Relaxed surfaces of Zn4N2H4ClF5 (Pm)

Miller indices refer to the conventional cell with roughly a = 6.2 Å, b = 4.2 Å, c = 7.8 Å, beta = 92.0°. A slab's termination, or an adsorbate's site, needn't be the most stable one. Unless it was free, the lattice is the bulk crystal's, which may come from another functional.

A (010) slab (3 Cl, 15 F, 12 H, 6 N and 12 Zn atoms), relaxed in r2SCAN with the first 18 atoms held:
48
Lattice="6.2067 0 0 -0.0829 8.0103 0 0 0 25.7415" pbc="T T F"
H 4.69 6.542 10.605
H 1.195 2.734 11.053
F 4.608 1.285 11.846
Zn 5.178 3.247 11.846
N 0.916 3.308 11.846
F 3.993 4.778 11.846
Zn 2.045 4.877 11.846
F 1.047 6.611 11.846
H 1.195 2.734 12.639
H 4.69 6.542 13.087
Zn 4.368 0.847 13.888
Cl 2.044 0.927 13.888
F 4.815 2.813 13.888
F 2.026 5.4 13.888
Zn 0.78 6.972 13.888
N 5.044 7.062 13.888
H 4.69 6.542 14.688
H 1.195 2.734 15.137
H 0.712 3.477 6.239
N 0.76 3.357 7.247
H 1.214 2.455 7.384
F 3.787 4.457 7.561
F 4.529 1.344 7.841
F 1.126 6.498 7.785
Zn 5.155 3.147 7.917
Zn 1.911 4.768 7.934
H 4.665 6.575 8.988
Cl 1.969 1.005 9.673
Zn 0.773 7.002 9.728
Zn 4.299 0.838 9.786
F 2.011 5.317 9.833
N 5.027 7.068 9.801
F 4.82 2.88 9.853
F 4.601 1.214 15.893
N 0.94 3.3 15.945
F 4.011 4.784 15.933
F 0.973 6.656 15.91
Zn 5.198 3.265 15.969
Zn 2.062 4.886 15.984
H 1.213 2.729 16.744
Zn 4.401 0.894 17.836
Zn 0.89 7.061 17.848
F 4.86 2.73 17.914
F 2.109 5.602 17.902
H 4.68 6.484 17.949
Cl 2.148 0.938 18.403
N 5.221 7.25 18.351
H 5.113 7.126 19.354
